Relaxed structures: Sr on InAs(001)

The contact is strained to fit the semiconductor's face, in one or more orientations, and the learned potential PET-MAD chose the terminations. DFT then relaxed each cell, with the semiconductor's middle held.

A periodic cell with two interfaces (As17In14Sr11), relaxed in r2SCAN:
42
Lattice="4.319 4.319 0 -4.319 4.319 0 2.8476 1.0628 35.1913" pbc="T T T"
In 2.16 2.159 0.763
In 2.159 6.478 0.763
As -2.159 4.319 2.291
As 2.16 4.319 2.291
In 0 4.319 3.817
In 4.319 4.319 3.817
As 0 2.16 5.344
As 0 6.478 5.344
In 2.103 2.158 6.882
In 2.21 6.469 6.871
As -2.076 4.294 8.595
As 2.149 4.336 8.623
Sr -0.027 6.486 9.366
In 4.409 5.184 9.982
In 0.066 3.524 10.435
As 0.032 7.896 12.188
Sr 2.228 5.799 12.709
Sr -2.166 5.806 12.985
As 0.038 3.724 13.082
Sr 4.316 3.711 15.774
Sr 0.031 3.711 16.084
As 2.175 1.53 16.159
Sr 2.17 1.619 19.202
Sr 2.188 5.889 19.273
As 2.095 2.067 22.176
Sr -0.157 4.149 22.539
Sr 4.445 4.069 22.72
As 2.039 5.844 24.041
Sr 2.022 2.687 25.17
In 2.632 8.033 25.562
Sr 0.715 5.429 27.18
In 4.596 5.113 27.302
As 2.765 3.05 28.153
As 2.903 7.288 28.214
In 0.688 3.222 29.847
In 0.688 7.541 29.847
As 0.688 5.382 31.374
As 5.007 5.382 31.374
In -1.471 5.382 32.901
In 2.848 5.382 32.901
As 2.848 3.222 34.428
As 2.848 7.541 34.428

A periodic cell with two interfaces (As45In39Sr25), relaxed in r2SCAN:
109
Lattice="4.319 8.6379 0 -8.6379 4.319 0 -1.5586 -1.1816 34.9803" pbc="T T T"
In -2.159 2.159 0.763
In -6.478 6.478 0.763
In -2.159 6.478 0.763
In 2.159 6.478 0.763
In -2.16 10.797 0.763
As -6.478 4.319 2.29
As -2.159 4.319 2.29
As -6.478 8.638 2.29
As -2.159 8.638 2.29
As 2.16 8.638 2.29
In -8.638 4.319 3.817
In -4.319 4.319 3.817
In 0 4.319 3.817
In -4.319 8.638 3.817
In 0 8.638 3.817
As -4.319 2.159 5.344
As 0 2.159 5.344
As -4.319 6.478 5.344
As 0 6.478 5.344
As -4.319 10.797 5.344
In -2.177 6.479 6.809
In -6.483 7.242 6.793
In -2.131 2.371 6.854
In -6.593 2.932 7.037
In 2.103 5.973 6.961
In -0.714 8.894 7.488
As 1.819 8.799 8.22
In -4.096 8.322 8.437
As -6.742 5.168 8.598
As -2.319 4.544 8.657
As -2.22 10.116 9.491
As 1.638 5.642 9.747
Sr 0.163 2.969 10.036
Sr -3.695 2.337 10.141
Sr -4.747 11.928 10.119
Sr -1.163 6.991 10.211
In -4.69 5.674 10.338
In -5.407 8.504 11.256
As -2.078 0.899 12.391
As -4.762 4.196 12.728
Sr 1.572 6.506 13.04
Sr -1.073 9.821 13.047
As -4.083 10.242 13.008
As 1.302 3.368 13.13
Sr -7.786 4.685 13.278
As -1.366 6.856 13.277
Sr -1.737 3.848 13.368
Sr -4.307 7.112 13.791
Sr -2.237 0.752 15.831
Sr -4.867 4.029 15.985
Sr -4.049 10.31 16.095
Sr -1.216 6.863 16.318
Sr 1.13 3.258 16.391
As -2.145 0.721 18.807
Sr -4.411 7.223 18.919
Sr -1.962 3.748 18.968
Sr 1.75 6.389 19.317
As -1.4 6.654 19.341
Sr -0.862 9.701 19.401
Sr -7.855 4.458 19.464
As -7.459 7.626 19.601
As -4.913 4.24 20.41
As -3.856 9.987 20.578
In -1.968 1.381 21.473
Sr -0.11 4.852 21.987
Sr -6.117 6.507 22.192
Sr -2.492 7.538 22.161
As 0.524 7.959 22.204
In -3.098 4.117 22.483
Sr -6.14 2.589 22.824
Sr -5.518 10.687 23.147
In -8.654 5.21 23.734
In -2.826 0.537 24.434
As -4.593 7.985 24.365
As 0.294 3.398 24.779
As -3.856 2.9 25.038
In -0.139 6.565 25.152
As -7.965 3.011 25.263
In -2.076 8.946 25.314
Sr -3.428 5.727 25.836
In -6.261 7.702 26.369
In 2.601 7.387 26.563
In -1.553 3.08 26.673
In -5.905 3.192 26.886
As -5.862 5.542 28.043
As -1.552 0.898 28.114
As -1.523 5.375 28.07
As -1.598 9.482 28.056
As -5.913 9.608 28.146
In -3.718 0.978 29.636
In -8.037 5.297 29.636
In -3.718 5.297 29.636
In 0.601 5.297 29.636
In -3.718 9.616 29.636
As -8.037 3.137 31.163
As -3.718 3.137 31.163
As 0.601 3.137 31.163
As -3.718 7.456 31.163
As 0.601 7.456 31.163
In -5.878 3.137 32.69
In -1.559 3.137 32.69
In -5.878 7.456 32.69
In -1.559 7.456 32.69
In 2.76 7.456 32.69
As -1.559 0.978 34.217
As -5.878 5.297 34.217
As -1.559 5.297 34.217
As -5.878 9.616 34.217
As -1.559 9.616 34.217
